Relaxed point defects in ScIn2B3O9 (P-3c1)

Each is one defect in a periodic cell, named by the atoms that it adds and removes. Nearby atoms may have rearranged, and its site needn't be the most stable one. Unless it was free, the lattice is the bulk crystal's, which may come from another functional.

One O vacancy (B24In16O71Sc8), relaxed in HSE06:
119
Lattice="-9.6115 0 0 4.8057 -8.3238 0 0 0 15.4793" pbc="T T T"
Sc 0.001 -8.315 0.01
Sc -7.193 -4.116 0.025
O 0.661 -1.556 1.248
O -1.68 -8.081 1.283
O 3.137 -8.09 1.29
O -3.767 -6.958 1.281
O 1.042 -6.957 1.272
B -2.393 -6.909 1.272
B 2.414 -6.92 1.282
O -1.743 -5.7 1.266
O 3.07 -5.711 1.278
O -4.108 -3.904 1.267
O 0.721 -3.936 1.277
O -1.368 -2.795 1.281
B 0.008 -2.763 1.275
O -6.202 -2.746 1.321
B -4.831 -2.726 1.306
O -4.142 -1.534 1.291
In -4.788 -5.511 2.538
In 0.014 -5.544 2.559
In -2.375 -1.379 2.564
In -7.303 -1.258 2.667
O -3.073 -5.351 3.848
O -5.347 -7.147 3.879
O -0.672 -7.141 3.854
O 1.748 -5.355 3.863
B -7.185 -4.158 3.871
O -5.814 -4.164 3.876
B -2.379 -4.166 3.869
O -1.009 -4.16 3.864
O -7.879 -2.974 3.892
O -3.058 -2.97 3.877
O -5.478 -1.184 3.886
O -0.541 -1.177 3.861
B -9.486 0 3.87
B -4.786 0 3.87
O -3.407 0 3.87
In -2.497 -7.067 5.073
In 2.431 -6.946 5.175
In -4.792 -2.781 5.181
In 0.018 -2.813 5.201
O 0.664 -6.791 6.448
O -1.396 -5.579 6.419
B -0.025 -5.599 6.434
O -1.669 -0.235 6.45
O -4.144 -6.768 6.492
B -4.798 -5.561 6.464
O -6.174 -5.529 6.458
O -4.085 -4.388 6.462
O 0.697 -4.42 6.473
O -6.549 -2.624 6.474
O -1.736 -2.614 6.462
O -8.573 -1.366 6.458
B -7.199 -1.416 6.468
O -3.764 -1.367 6.468
B -2.391 -1.405 6.458
O -6.486 -0.244 6.457
Sc -2.387 -4.209 7.714
Sc 2.395 -4.188 7.742
Sc -4.805 -0.01 7.729
Sc 0.006 -0.012 7.745
O -3.112 -8.124 9.008
O 1.691 -8.126 9.003
B -2.396 -6.95 9.014
O -1.022 -6.982 9.007
B 2.407 -6.953 9.018
O 3.781 -6.985 9.011
O -3.054 -5.744 9.013
O 1.749 -5.747 9.014
O -5.523 -3.963 9.004
O -0.714 -3.962 9.005
B -4.797 -2.793 9.007
O -3.424 -2.834 8.998
B 0.002 -2.789 9.014
O 1.376 -2.822 9.005
O -5.453 -1.583 9.006
O -0.654 -1.581 9.008
In -4.801 -5.554 10.302
In 0.001 -5.556 10.302
In -7.201 -1.396 10.299
In -2.403 -1.4 10.295
O -4.117 -7.136 11.612
O 0.69 -7.136 11.611
O -1.714 -5.35 11.61
O -6.519 -5.35 11.611
B -7.207 -4.163 11.61
O -3.773 -4.162 11.611
B -2.401 -4.162 11.609
O 1.033 -4.163 11.608
O -6.52 -2.974 11.609
O -1.713 -2.975 11.608
O -8.923 -1.189 11.607
O -4.116 -1.189 11.608
O -6.175 0 11.61
B -4.802 0 11.61
O -1.372 0 11.61
B 0 0 11.61
In -2.395 -6.929 12.92
In 2.403 -6.924 12.924
In -4.804 -2.769 12.917
In 0.005 -2.771 12.917
O -5.459 -6.744 14.211
O -0.647 -6.741 14.213
B -4.804 -5.536 14.205
O -3.43 -5.502 14.214
B 0.009 -5.532 14.212
O 1.382 -5.49 14.221
O -5.52 -4.363 14.214
O -0.717 -4.361 14.215
O -7.86 -2.58 14.206
O -3.057 -2.578 14.205
B -7.202 -1.374 14.205
B -2.399 -1.371 14.201
O -5.828 -1.343 14.212
O -1.025 -1.34 14.208
O -7.917 -0.2 14.211
O -3.115 -0.199 14.216
Sc -4.8 -8.313 15.474
Sc -2.41 -4.136 15.477
